Relaxed structures: P-3m1 MgI2(0001) on P212121 BaSiO3(001)

7 cells of MgI2(0001) on 4 of BaSiO3(001), with [41-50] along [210]; the film is strained by +1.5% and −4.0% in the plane and +0.9% along its normal. The learned potential PET-MAD placed the film on the substrate, for up to three pairs of terminations. DFT then relaxed up to 6 Å on each side of the interface, with the rest of the substrate held and the rest of the film rigid, and the same atoms of each slab alone.

The interface (24 Ba, 42 I, 21 Mg, 72 O and 24 Si atoms), relaxed in r2SCAN+rVV10:
183
Lattice="9.1388 5.5765 0 -9.1388 5.5765 0 0 0 50.4" pbc="T T F"
O -1.097 2.272 6.936
O 3.473 2.272 6.936
O -1.097 7.848 6.936
O 3.473 7.848 6.936
Ba -3.311 3.793 7.227
Ba 1.258 3.793 7.227
Ba 5.828 3.793 7.227
Ba 1.258 9.37 7.227
O -5.672 5.154 7.723
O -1.102 5.154 7.723
O 3.467 5.154 7.723
O 8.037 5.154 7.723
Si -0.798 1.128 7.993
Si -5.368 6.704 7.993
Si -0.798 6.704 7.993
Si 3.771 6.704 7.993
O 0.84 1.173 8.374
O -3.729 6.75 8.374
O 0.84 6.75 8.374
O 5.41 6.75 8.374
O -1.443 1.515 9.502
O -6.013 7.092 9.502
O -1.443 7.092 9.502
O 3.126 7.092 9.502
Si 1.502 1.656 9.821
Si -3.067 7.233 9.821
Si 1.502 7.233 9.821
Si 6.072 7.233 9.821
O -3.364 3.227 10.01
O 1.205 3.227 10.01
O -3.364 8.803 10.01
O 1.205 8.804 10.01
Ba -5.594 4.535 10.677
Ba -1.025 4.535 10.677
Ba 3.545 4.535 10.677
Ba -1.025 10.111 10.677
O -7.98 6.241 11.026
O -3.41 6.241 11.026
O 1.159 6.241 11.026
O 5.729 6.241 11.026
O -1.158 3.43 13.06
O 3.412 3.43 13.06
O -1.158 9.006 13.06
O 3.412 9.006 13.06
Ba 1.054 1.756 13.383
Ba -3.515 7.333 13.383
Ba 1.054 7.333 13.383
Ba 5.624 7.333 13.383
O -5.74 6.024 13.971
O -1.171 6.024 13.971
O 3.398 6.024 13.971
O 7.968 6.024 13.971
Si -6.04 4.471 14.234
Si -1.471 4.471 14.234
Si 3.098 4.471 14.234
Si -1.471 10.048 14.234
O -3.093 4.358 14.603
O 1.476 4.358 14.603
O 6.045 4.358 14.603
O 1.476 9.934 14.603
O -5.378 4.007 15.692
O -0.809 4.007 15.692
O 3.761 4.007 15.692
O -0.809 9.584 15.692
Si -3.756 3.893 16.061
Si 0.814 3.893 16.061
Si 5.383 3.893 16.061
Si 0.814 9.47 16.061
O -3.456 2.341 16.324
O 1.114 2.341 16.324
O -3.456 7.917 16.324
O 1.114 7.917 16.324
Ba -1.231 1.032 16.912
Ba -5.8 6.609 16.912
Ba -1.231 6.609 16.912
Ba 3.339 6.609 16.912
O -8.012 4.935 17.235
O -3.443 4.935 17.235
O 1.127 4.935 17.235
O 5.696 4.935 17.235
O -1.092 2.137 19.265
O 3.471 2.136 19.27
O -1.104 7.71 19.269
O 3.473 7.713 19.264
Ba -3.301 3.823 19.613
Ba 1.271 3.824 19.611
Ba 5.846 3.824 19.615
Ba 1.274 9.4 19.616
O -5.64 5.14 20.275
O -1.07 5.135 20.267
O 3.504 5.137 20.259
O 8.075 5.142 20.271
Si -0.762 1.134 20.467
Si -5.337 6.708 20.472
Si -0.767 6.704 20.467
Si 3.807 6.705 20.461
O 0.861 1.27 20.8
O -3.713 6.837 20.8
O 0.859 6.832 20.785
O 5.432 6.838 20.785
O -1.426 1.623 21.912
O -5.999 7.197 21.92
O -1.429 7.184 21.917
O 3.144 7.185 21.909
Si 1.502 1.669 22.305
Si 6.075 7.248 22.287
Si -3.066 7.251 22.299
Si 1.507 7.254 22.282
O -3.374 3.228 22.527
O -3.367 8.809 22.535
O 1.205 8.814 22.504
O 1.194 3.222 22.564
Ba 3.54 4.549 23.034
Ba -1.034 4.557 23.041
Ba -5.587 4.571 23.058
Ba -1.014 10.138 23.051
O -7.93 6.115 23.378
O -3.369 6.138 23.388
O 1.202 6.144 23.372
O 5.782 6.123 23.364
I -0.798 1.08 26.322
I -3.393 4.224 26.341
I -5.997 7.447 26.276
I -2.079 8.226 26.297
I 1.824 9.01 26.313
I 0.525 5.02 26.412
I 4.419 5.847 26.408
Mg 6.64 5.036 28.02
Mg -7.738 5.844 27.96
Mg -3.833 6.632 27.974
Mg 0.08 7.424 28.035
Mg -1.212 3.435 28.083
Mg 2.722 4.226 28.082
Mg 3.999 8.226 28.066
I -2.947 1.833 29.741
I 0.987 2.605 29.729
I 4.918 3.413 29.713
I -5.564 5.045 29.68
I -1.666 5.837 29.713
I 2.257 6.631 29.745
I -0.316 9.815 29.689
I -0.721 0.996 33.271
I -3.332 4.182 33.271
I 0.584 4.979 33.271
I 4.501 5.776 33.271
I -5.943 7.369 33.271
I -2.027 8.165 33.271
I 1.89 8.962 33.271
Mg -1.153 3.386 34.956
Mg 2.764 4.183 34.956
Mg 6.68 4.979 34.956
Mg -7.681 5.776 34.956
Mg -3.764 6.572 34.956
Mg 0.153 7.369 34.956
Mg 4.069 8.166 34.956
I -2.891 1.79 36.639
I 1.026 2.586 36.639
I 4.943 3.383 36.639
I -5.502 4.976 36.639
I -1.585 5.773 36.639
I 2.332 6.57 36.639
I -0.28 9.756 36.639
I -0.685 0.953 40.16
I -3.297 4.14 40.16
I 0.62 4.936 40.16
I 4.537 5.733 40.16
I -5.908 7.327 40.16
I -1.991 8.123 40.16
I 1.926 8.92 40.16
Mg -1.116 3.341 41.837
Mg 2.8 4.137 41.837
Mg 6.717 4.934 41.837
Mg -7.644 5.731 41.837
Mg -3.728 6.527 41.837
Mg 0.189 7.324 41.837
Mg 4.106 8.12 41.837
I -2.854 1.744 43.51
I 1.063 2.54 43.51
I 4.979 3.337 43.51
I -5.465 4.93 43.51
I -1.548 5.727 43.51
I 2.368 6.524 43.51
I -0.243 9.71 43.51

The strained slab of P-3m1 MgI2(0001) alone (42 I and 21 Mg atoms), relaxed in r2SCAN+rVV10:
63
Lattice="9.1388 5.5765 0 -9.1388 5.5765 0 0 0 30.24" pbc="T T F"
I -0.75 1.067 6.563
I -3.359 4.254 6.566
I 0.557 5.049 6.564
I 4.471 5.846 6.567
I -5.973 7.438 6.566
I -2.054 8.237 6.564
I 1.863 9.033 6.566
Mg -1.178 3.452 8.242
Mg 2.738 4.248 8.243
Mg 6.655 5.046 8.242
Mg -7.709 5.842 8.242
Mg -3.789 6.64 8.242
Mg 0.127 7.435 8.242
Mg 4.044 8.233 8.243
I -2.912 1.854 9.921
I 1.002 2.648 9.921
I 4.921 3.447 9.921
I -5.525 5.041 9.919
I -1.607 5.835 9.92
I 2.31 6.633 9.919
I -0.303 9.817 9.92
I -0.704 1.011 13.438
I -3.316 4.197 13.438
I 0.601 4.994 13.438
I 4.518 5.791 13.438
I -5.927 7.384 13.438
I -2.01 8.181 13.438
I 1.907 8.977 13.438
Mg -1.136 3.401 15.123
Mg 2.78 4.198 15.123
Mg 6.697 4.995 15.123
Mg -7.664 5.791 15.123
Mg -3.747 6.588 15.123
Mg 0.169 7.384 15.123
Mg 4.086 8.181 15.123
I -2.874 1.805 16.806
I 1.042 2.602 16.806
I 4.959 3.398 16.806
I -5.485 4.992 16.806
I -1.569 5.788 16.806
I 2.348 6.585 16.806
I -0.263 9.772 16.806
I -0.669 0.969 20.327
I -3.28 4.155 20.327
I 0.637 4.952 20.327
I 4.553 5.748 20.327
I -5.891 7.342 20.327
I -1.974 8.138 20.327
I 1.942 8.935 20.327
Mg -1.1 3.356 22.004
Mg 2.817 4.153 22.004
Mg 6.734 4.949 22.004
Mg -7.628 5.746 22.004
Mg -3.711 6.543 22.004
Mg 0.206 7.339 22.004
Mg 4.122 8.136 22.004
I -2.837 1.759 23.677
I 1.079 2.556 23.677
I 4.996 3.352 23.677
I -5.448 4.946 23.677
I -1.532 5.742 23.677
I 2.385 6.539 23.677
I -0.226 9.725 23.677
